Relaxed surfaces of ScRuAl (I4mm)

Miller indices refer to the conventional cell with roughly a = 3.2 Å, c = 9.6 Å. A slab's termination, or an adsorbate's site, needn't be the most stable one. Unless it was free, the lattice is the bulk crystal's, which may come from another functional.

A (001) slab (3 Al, 3 Ru and 3 Sc atoms), relaxed in r2SCAN with the first 3 atoms held:
9
Lattice="3.2019 0 0 0 3.2019 0 0 0 27.3109" pbc="T T F"
Al 1.601 1.601 12.236
Ru 0 0 13.475
Sc 1.601 1.601 15.075
Al 0 0 7.463
Ru 1.601 1.601 8.655
Sc 0 0 10.273
Al 0 0 17.04
Ru 1.601 1.601 18.346
Sc 0 0 19.868

A (105) slab (10 Al, 10 Ru and 10 Sc atoms), relaxed in r2SCAN with the first 12 atoms held:
30
Lattice="3.2019 0 0 -1.601 9.3264 0 0 0 30.4815" pbc="T T F"
Al 1.601 4.535 12.379
Ru 0 6.544 12.621
Sc 1.601 8.74 13.173
Al 1.601 1.786 14.022
Ru 0 3.796 14.264
Sc 1.601 5.991 14.816
Al 0 8.365 15.666
Ru 0 1.048 15.907
Sc 1.601 3.243 16.459
Al 0 5.616 17.309
Ru 1.601 7.626 17.55
Sc 1.601 0.495 18.102
Al 0 3.743 7.655
Sc 0 7.806 7.993
Ru 1.601 5.732 8.201
Al 0 0.787 9.07
Ru 1.601 2.78 9.429
Sc 0 5.043 10.074
Al 1.601 7.409 10.554
Ru 1.601 0.023 11.017
Sc 0 2.179 11.541
Al 0 2.86 19.014
Ru 1.601 4.842 19.23
Sc 0 7.003 19.832
Al 0 0.135 20.37
Ru 1.601 2.079 20.894
Sc 0 4.216 21.565
Ru 0 8.534 22.043
Al 1.601 6.639 22.524
Sc 0 1.134 22.944
